Fe7InC2 (Fm-3m)

This crystal was built from Fe7InN2 (Fm-3m; itself a constructed crystal) by replacing N by C.

The geometry is from r2SCAN (our DFT code, 500 eV cutoff) under symmetry constraints. Values from the hybrid HSE06 (our DFT code) follow a separate relaxation.

Computing times, on virtual CPUs of a shared AMD EPYC server
Method | k-points | One run
r2SCAN (our DFT code) | 7×7×7 | 54 s on 1 CPU
LAK (VASP) | 7×7×7 | not given
HSE06 (our DFT code) | 7×7×7 | 33 s on 16 CPUs
PBEsol+DMFT (w2dynamics) | 14×14×14 | not given
One run is the wall time to compute the 10-atom cell from scratch, at fixed geometry with those k-points, plus any analysis of its bands, orbitals and charges, which differs between methods. DMFT's k-points and times are for primitive cells, which can have fewer atoms, and one run covers its bands and all the iterations of its loop.

r2SCAN tends to overstate a metal's moments. The formation energy's elemental references include diamond-cubic C. HSE06 tends to make a metal's bands too wide and its moments too large, so a GGA is often nearer to measurement. Bulk Fe7InC2 was computed with parallel spins. At its relaxed geometry under PBEsol, the lower of two antiparallel starts ends about 20 meV per magnetic atom higher, and no other order was tried. That test may not hold for r2SCAN, which finds much larger moments.

The crystal is cubic (Fm-3m). Its primitive cell in extended XYZ format, in Å:
10
Lattice="-2.7359 -2.7359 3.8692 -2.7359 2.7359 3.8692 -5.4719 0 0" pbc="T T T"
C -2.736 0 1.935
C -8.208 0 5.804
Fe 0 0 0
Fe -1.368 -1.368 1.935
Fe -4.104 -1.368 1.935
Fe -4.104 1.368 1.935
Fe -1.368 1.368 1.935
Fe -2.736 0 3.869
Fe -2.736 0 0
In -5.472 0 3.869

Formation energy (eV/atom): r2SCAN gives 0.156, HSE06 gives 0.205
Spin moment per atom (μB): r2SCAN gives 1.78, HSE06 gives 1.99
Volume per atom (Å³): r2SCAN gives 11.58, HSE06 gives 11.95
Bulk modulus (GPa): r2SCAN gives 168

It has no band gap in r2SCAN, and the states at the Fermi level are mainly Fe d. It has none in HSE06 either. The machine-learned potential SevenNet-l3i5 disagrees on the bulk modulus, giving 250 GPa. PBEsol in our DFT code disagrees on the bulk modulus, giving 245 GPa. LDA in the program GPAW has no result, as it didn't converge within the allowed steps. The hybrid HSE06 in the program VASP has no result, as it failed a test of convergence. Dynamical mean-field theory (PBEsol+DMFT in w2dynamics; U = 7.2 eV and J = 0.82 eV on Fe d) describes the paramagnet at 600 K. Such results depend on U and J. The paramagnet is a metal whose carriers scatter off the localised d electrons of Fe, so no mass enhancement is given. It has unscreened d moments of up to 2.9 μB.

At 0 K, PBEsol in our DFT code finds no imaginary vibration at the zone centre, though HSE06 finds it unstable against strain. In r2SCAN it is unstable against its elements.